Relaxed surfaces of YLiCaMgS4 (P2/m)

Miller indices refer to the conventional cell with roughly a = 6.7 Å, b = 3.9 Å, c = 6.6 Å, beta = 109.6°. A slab's termination, or an adsorbate's site, needn't be the most stable one. Unless it was free, the lattice is the bulk crystal's, which may come from another functional.

A (10-1) slab (3 Ca, 3 Li, 3 Mg, 12 S and 3 Y atoms), relaxed in r2SCAN+rVV10 with the first 8 atoms held:
24
Lattice="3.8685 0 0 0 7.6495 0 0 0 28.9939" pbc="T T F"
S 1.934 5.909 13.096
Li 0 0.167 13.174
Y 0 3.991 13.174
S 1.934 2.074 13.251
S 0 0.358 15.895
Mg 1.934 2.162 15.896
S 0 3.967 15.898
Ca 1.934 5.987 15.896
S 1.934 1.862 7.643
S 1.934 5.75 7.773
Y 0 7.637 7.828
Li 0 3.879 7.895
Ca 1.934 2.002 10.437
Mg 1.934 5.808 10.405
S 0 4.014 10.454
S 0 7.62 10.471
Y 0 0.343 18.638
S 1.934 2.25 18.576
Li 0 4.149 18.736
S 1.934 6.062 18.653
Mg 1.934 6.019 21.157
S 0 0.258 21.38
Ca 1.934 2.359 21.353
S 0 4.336 21.444

A (111) slab (4 Ca, 4 Li, 4 Mg, 16 S and 4 Y atoms), relaxed in r2SCAN+rVV10:
32
Lattice="7.6159 0 0 -0.0118 7.7816 0 0 0 23.6109" pbc="T T F"
S 3.677 7.708 7.623
S 7.585 7.738 7.634
Ca 5.662 1.952 7.706
S 3.689 4.008 7.688
S 7.591 3.985 7.75
Y 5.679 5.887 7.822
Li 1.699 1.889 7.903
Mg 1.772 5.909 7.917
Li 7.492 0.055 10.3
Ca 3.682 0.046 10.411
Y 3.674 3.919 10.411
Mg 7.477 3.919 10.391
S 1.709 5.817 10.43
S 1.707 2.037 10.458
S 5.638 2.042 10.496
S 5.64 5.823 10.455
S 7.361 3.89 13.115
S 3.674 0.116 13.181
S 7.36 0.11 13.156
Y 1.709 2.014 13.2
Mg 5.523 2.014 13.22
S 3.677 3.896 13.153
Ca 1.702 5.887 13.2
Li 5.507 5.877 13.311
Mg 3.611 0.024 15.694
Li 3.685 4.043 15.707
Y 7.32 0.045 15.789
S 1.695 1.924 15.923
S 5.409 1.947 15.861
Ca 7.337 3.98 15.905
S 1.694 6.006 15.988
S 5.403 5.976 15.977
